Relaxed structures from a DFT study of these cases:
- the reaction H2 → H* + H* on bare W(110)
- H2 adsorbed on bare W(110)

They can include metastable forms and reference structures, such as a clean host or a free molecule. Learned potentials proposed many of the starting structures, and made any amorphous part.

A slab (H2W64), relaxed in r2SCAN+rVV10 with the first 32 atoms held:
66
Lattice="10.9511 0 0 -3.6504 10.3248 0 0 0 22.5" pbc="T T F"
W 0.913 1.291 6
W 3.65 1.291 6
W 6.388 1.291 6
W 9.126 1.291 6
W 0 3.872 6
W 2.738 3.872 6
W 5.476 3.872 6
W 8.213 3.872 6
W -0.913 6.453 6
W 1.825 6.453 6
W 4.563 6.453 6
W 7.301 6.453 6
W -1.825 9.034 6
W 0.913 9.034 6
W 3.65 9.034 6
W 6.388 9.034 6
W 0 0 8.235
W 2.738 0 8.235
W 5.476 0 8.235
W 8.213 0 8.235
W -0.913 2.581 8.235
W 1.825 2.581 8.235
W 4.563 2.581 8.235
W 7.301 2.581 8.235
W -1.825 5.162 8.235
W 0.913 5.162 8.235
W 3.65 5.162 8.235
W 6.388 5.162 8.235
W -2.738 7.744 8.235
W 0 7.744 8.235
W 2.738 7.744 8.235
W 5.476 7.744 8.235
W 0.913 1.29 10.481
W 3.655 1.287 10.478
W 6.388 1.292 10.476
W 9.125 1.291 10.48
W -0.003 3.874 10.479
W 2.732 3.864 10.464
W 5.47 3.876 10.484
W 8.212 3.873 10.476
W 1.831 6.449 10.484
W -0.911 6.452 10.477
W 4.568 6.46 10.464
W 7.305 6.45 10.479
W -1.825 9.034 10.481
W 0.913 9.034 10.476
W 3.646 9.037 10.479
W 6.388 9.035 10.481
W 0 -0.001 12.647
W 5.476 0 12.647
W 8.213 0.002 12.639
W -0.914 2.582 12.639
W 1.824 2.578 12.625
W 4.572 2.567 12.64
W 7.302 2.581 12.641
W -1.825 5.163 12.646
W 0.902 5.166 12.645
W 6.4 5.158 12.645
W -2.737 7.742 12.64
W -0.001 7.744 12.641
W 5.477 7.747 12.624
W 2.729 7.758 12.64
W -0.912 10.323 12.639
W 3.651 5.163 12.702
H 4.054 4.955 14.514
H 3.273 5.392 14.516

A slab (H2W64), relaxed in r2SCAN+rVV10 with the first 32 atoms held:
66
Lattice="10.9511 0 0 -3.6504 10.3248 0 0 0 22.5" pbc="T T F"
W 0.913 1.291 6
W 3.65 1.291 6
W 6.388 1.291 6
W 9.126 1.291 6
W 0 3.872 6
W 2.738 3.872 6
W 5.476 3.872 6
W 8.213 3.872 6
W -0.913 6.453 6
W 1.825 6.453 6
W 4.563 6.453 6
W 7.301 6.453 6
W -1.825 9.034 6
W 0.913 9.034 6
W 3.65 9.034 6
W 6.388 9.034 6
W 0 0 8.235
W 2.738 0 8.235
W 5.476 0 8.235
W 8.213 0 8.235
W -0.913 2.581 8.235
W 1.825 2.581 8.235
W 4.563 2.581 8.235
W 7.301 2.581 8.235
W -1.825 5.162 8.235
W 0.913 5.162 8.235
W 3.65 5.162 8.235
W 6.388 5.162 8.235
W -2.738 7.744 8.235
W 0 7.744 8.235
W 2.738 7.744 8.235
W 5.476 7.744 8.235
W 0.913 1.29 10.477
W 3.651 1.291 10.479
W 6.388 1.29 10.478
W 9.127 1.29 10.478
W 0 3.872 10.478
W 2.738 3.872 10.478
W 5.475 3.871 10.479
W 8.213 3.872 10.478
W -0.912 6.452 10.478
W 1.825 6.453 10.478
W 4.563 6.453 10.478
W 7.301 6.453 10.478
W -1.824 9.035 10.479
W 0.913 9.034 10.478
W 3.651 9.033 10.478
W 6.389 9.034 10.479
W 0 0 12.642
W 8.214 -0.001 12.639
W -0.912 2.582 12.641
W 1.825 2.579 12.637
W 4.562 2.581 12.647
W 7.302 2.581 12.64
W -1.825 5.162 12.64
W 0.912 5.163 12.64
W 3.65 5.163 12.639
W 6.388 5.163 12.64
W -2.737 7.742 12.641
W 0 7.744 12.64
W 2.738 7.743 12.64
W 5.476 7.745 12.641
W -0.912 10.324 12.64
W 1.826 10.323 12.64
H 4.177 2.074 15.887
H 4.454 2.505 16.427

A slab (H2W64), relaxed in r2SCAN+rVV10 with the first 32 atoms held:
66
Lattice="10.9511 0 0 -3.6504 10.3248 0 0 0 22.5" pbc="T T F"
W 0.913 1.291 6
W 3.65 1.291 6
W 6.388 1.291 6
W 9.126 1.291 6
W 0 3.872 6
W 2.738 3.872 6
W 5.476 3.872 6
W 8.213 3.872 6
W -0.913 6.453 6
W 1.825 6.453 6
W 4.563 6.453 6
W 7.301 6.453 6
W -1.825 9.034 6
W 0.913 9.034 6
W 3.65 9.034 6
W 6.388 9.034 6
W 0 0 8.235
W 2.738 0 8.235
W 5.476 0 8.235
W 8.213 0 8.235
W -0.913 2.581 8.235
W 1.825 2.581 8.235
W 4.563 2.581 8.235
W 7.301 2.581 8.235
W -1.825 5.162 8.235
W 0.913 5.162 8.235
W 3.65 5.162 8.235
W 6.388 5.162 8.235
W -2.738 7.744 8.235
W 0 7.744 8.235
W 2.738 7.744 8.235
W 5.476 7.744 8.235
W 0.915 1.287 10.479
W 3.65 1.291 10.483
W 6.386 1.294 10.479
W 9.126 1.291 10.475
W 0.006 3.867 10.471
W 2.741 3.871 10.479
W 5.478 3.875 10.487
W 8.215 3.87 10.477
W -0.91 6.452 10.476
W 1.825 6.453 10.475
W 4.56 6.454 10.476
W 7.301 6.453 10.495
W -1.828 9.031 10.487
W 0.909 9.035 10.479
W 3.644 9.039 10.471
W 6.386 9.037 10.477
W 5.47 0.003 12.643
W 8.211 0.001 12.637
W -0.91 2.581 12.637
W 1.83 2.578 12.642
W 4.57 2.591 12.642
W 7.309 2.589 12.637
W -1.789 5.137 12.646
W 0.914 5.16 12.637
W 3.655 5.173 12.637
W -0.005 7.733 12.636
W 2.736 7.746 12.637
W 5.439 7.77 12.646
W -0.92 10.315 12.642
W 7.292 10.317 12.637
W 6.389 5.164 12.691
W 8.212 7.742 12.692
H 8.034 5.937 13.836
H 6.57 6.971 13.835

A slab (H2W64), relaxed in r2SCAN+rVV10 with the first 32 atoms held:
66
Lattice="10.9511 0 0 -3.6504 10.3248 0 0 0 22.5" pbc="T T F"
W 0.913 1.291 6
W 3.65 1.291 6
W 6.388 1.291 6
W 9.126 1.291 6
W 0 3.872 6
W 2.738 3.872 6
W 5.476 3.872 6
W 8.213 3.872 6
W -0.913 6.453 6
W 1.825 6.453 6
W 4.563 6.453 6
W 7.301 6.453 6
W -1.825 9.034 6
W 0.913 9.034 6
W 3.65 9.034 6
W 6.388 9.034 6
W 0 0 8.235
W 2.738 0 8.235
W 5.476 0 8.235
W 8.213 0 8.235
W -0.913 2.581 8.235
W 1.825 2.581 8.235
W 4.563 2.581 8.235
W 7.301 2.581 8.235
W -1.825 5.162 8.235
W 0.913 5.162 8.235
W 3.65 5.162 8.235
W 6.388 5.162 8.235
W -2.738 7.744 8.235
W 0 7.744 8.235
W 2.738 7.744 8.235
W 5.476 7.744 8.235
W 0.912 1.291 10.479
W 3.65 1.291 10.478
W 6.388 1.291 10.478
W 9.125 1.291 10.478
W -0.001 3.872 10.478
W 2.738 3.872 10.48
W 5.475 3.872 10.479
W 8.213 3.872 10.478
W -0.913 6.453 10.478
W 1.825 6.453 10.478
W 4.562 6.453 10.48
W 7.301 6.452 10.479
W -1.825 9.034 10.478
W 0.913 9.035 10.478
W 3.65 9.035 10.478
W 6.388 9.034 10.479
W -0.001 0 12.642
W 2.737 0 12.641
W 5.475 0.001 12.642
W 8.213 0 12.64
W 1.823 2.582 12.642
W 4.562 2.581 12.641
W 7.3 2.582 12.641
W 10.037 2.581 12.641
W -1.826 5.163 12.641
W 0.911 5.163 12.639
W 3.65 5.163 12.647
W 6.388 5.163 12.641
W -2.738 7.745 12.641
W 0 7.744 12.64
W 2.738 7.746 12.639
W 5.476 7.743 12.642
H 3.848 5.601 16.003
H 3.405 5.093 16.317

A slab (H2W64), relaxed in r2SCAN+rVV10 with the first 32 atoms held:
66
Lattice="10.9511 0 0 -3.6504 10.3248 0 0 0 22.5" pbc="T T F"
W 0.913 1.291 6
W 3.65 1.291 6
W 6.388 1.291 6
W 9.126 1.291 6
W 0 3.872 6
W 2.738 3.872 6
W 5.476 3.872 6
W 8.213 3.872 6
W -0.913 6.453 6
W 1.825 6.453 6
W 4.563 6.453 6
W 7.301 6.453 6
W -1.825 9.034 6
W 0.913 9.034 6
W 3.65 9.034 6
W 6.388 9.034 6
W 0 0 8.235
W 2.738 0 8.235
W 5.476 0 8.235
W 8.213 0 8.235
W -0.913 2.581 8.235
W 1.825 2.581 8.235
W 4.563 2.581 8.235
W 7.301 2.581 8.235
W -1.825 5.162 8.235
W 0.913 5.162 8.235
W 3.65 5.162 8.235
W 6.388 5.162 8.235
W -2.738 7.744 8.235
W 0 7.744 8.235
W 2.738 7.744 8.235
W 5.476 7.744 8.235
W 0.913 1.29 10.481
W 3.651 1.29 10.476
W 6.385 1.293 10.479
W 9.126 1.291 10.481
W 0 3.871 10.481
W 2.741 3.869 10.479
W 5.475 3.873 10.476
W 8.213 3.872 10.481
W 1.82 6.446 10.464
W -0.916 6.456 10.479
W 4.557 6.457 10.484
W 7.3 6.454 10.477
W -1.824 9.034 10.476
W 0.918 9.03 10.484
W 3.656 9.041 10.464
W 6.392 9.032 10.479
W 2.737 0 12.641
W 5.468 0.013 12.641
W 8.215 0.003 12.625
W -0.913 2.581 12.647
W 1.825 2.579 12.639
W 4.563 2.581 12.646
W 7.3 2.583 12.639
W 3.659 5.15 12.642
W -1.826 5.163 12.64
W 0.911 5.159 12.625
W 6.389 5.162 12.641
W -2.738 7.743 12.646
W -0.012 7.747 12.643
W 5.487 7.74 12.645
W -3.649 10.323 12.64
W 2.739 7.745 12.701
H 3.112 7.523 14.516
H 2.351 7.992 14.509

A slab (H2W64), relaxed in r2SCAN+rVV10 with the first 32 atoms held:
66
Lattice="10.9511 0 0 -3.6504 10.3248 0 0 0 22.5" pbc="T T F"
W 0.913 1.291 6
W 3.65 1.291 6
W 6.388 1.291 6
W 9.126 1.291 6
W 0 3.872 6
W 2.738 3.872 6
W 5.476 3.872 6
W 8.213 3.872 6
W -0.913 6.453 6
W 1.825 6.453 6
W 4.563 6.453 6
W 7.301 6.453 6
W -1.825 9.034 6
W 0.913 9.034 6
W 3.65 9.034 6
W 6.388 9.034 6
W 0 0 8.235
W 2.738 0 8.235
W 5.476 0 8.235
W 8.213 0 8.235
W -0.913 2.581 8.235
W 1.825 2.581 8.235
W 4.563 2.581 8.235
W 7.301 2.581 8.235
W -1.825 5.162 8.235
W 0.913 5.162 8.235
W 3.65 5.162 8.235
W 6.388 5.162 8.235
W -2.738 7.744 8.235
W 0 7.744 8.235
W 2.738 7.744 8.235
W 5.476 7.744 8.235
W 0.913 1.285 10.472
W 3.652 1.289 10.476
W 6.387 1.292 10.477
W 9.127 1.292 10.479
W 0.001 3.875 10.486
W 2.741 3.871 10.483
W 5.476 3.871 10.478
W 8.215 3.873 10.478
W 4.562 6.45 10.485
W -0.914 6.454 10.478
W 1.822 6.453 10.483
W 7.299 6.452 10.477
W -1.824 9.033 10.477
W 0.911 9.036 10.476
W 3.649 9.04 10.472
W 6.387 9.033 10.479
W 0.005 0.005 12.635
W 2.74 0.002 12.643
W 1.839 2.556 12.649
W 4.589 2.576 12.64
W 7.309 2.581 12.643
W 10.034 2.591 12.639
W -1.822 5.167 12.644
W 6.385 5.157 12.644
W -0.026 7.749 12.64
W 5.48 7.734 12.638
W 8.205 7.743 12.643
W 2.724 7.768 12.649
W 1.823 10.322 12.643
W 4.558 10.319 12.635
W 0.885 5.163 12.679
W 3.678 5.162 12.679
H 2.132 4.131 13.729
H 2.432 6.194 13.729

A slab (H2W64), relaxed in r2SCAN+rVV10 with the first 32 atoms held:
66
Lattice="10.9511 0 0 -3.6504 10.3248 0 0 0 22.5" pbc="T T F"
W 0.913 1.291 6
W 3.65 1.291 6
W 6.388 1.291 6
W 9.126 1.291 6
W 0 3.872 6
W 2.738 3.872 6
W 5.476 3.872 6
W 8.213 3.872 6
W -0.913 6.453 6
W 1.825 6.453 6
W 4.563 6.453 6
W 7.301 6.453 6
W -1.825 9.034 6
W 0.913 9.034 6
W 3.65 9.034 6
W 6.388 9.034 6
W 0 0 8.235
W 2.738 0 8.235
W 5.476 0 8.235
W 8.213 0 8.235
W -0.913 2.581 8.235
W 1.825 2.581 8.235
W 4.563 2.581 8.235
W 7.301 2.581 8.235
W -1.825 5.162 8.235
W 0.913 5.162 8.235
W 3.65 5.162 8.235
W 6.388 5.162 8.235
W -2.738 7.744 8.235
W 0 7.744 8.235
W 2.738 7.744 8.235
W 5.476 7.744 8.235
W 0.913 1.29 10.476
W 3.65 1.291 10.478
W 6.388 1.291 10.476
W 9.126 1.29 10.479
W -0.003 3.875 10.48
W 2.738 3.872 10.481
W 5.477 3.871 10.478
W 8.213 3.872 10.478
W -0.917 6.455 10.475
W 1.825 6.453 10.481
W 4.567 6.451 10.476
W 7.301 6.453 10.478
W -1.827 9.036 10.479
W 0.912 9.033 10.482
W 3.653 9.031 10.48
W 6.388 9.034 10.479
W 0.001 0.011 12.641
W 2.721 0.024 12.64
W 4.58 2.557 12.64
W 7.299 2.571 12.641
W 10.028 2.593 12.639
W -1.82 5.175 12.639
W 0.903 5.171 12.65
W 6.386 5.151 12.642
W 5.471 7.731 12.639
W -2.736 7.754 12.642
W 4.573 10.314 12.639
W 5.472 0.005 12.661
W 1.829 2.576 12.66
W 3.663 5.161 12.66
W -0.012 7.745 12.66
W 2.747 7.735 12.65
H 2.196 4.265 13.737
H 1.455 8.641 13.737
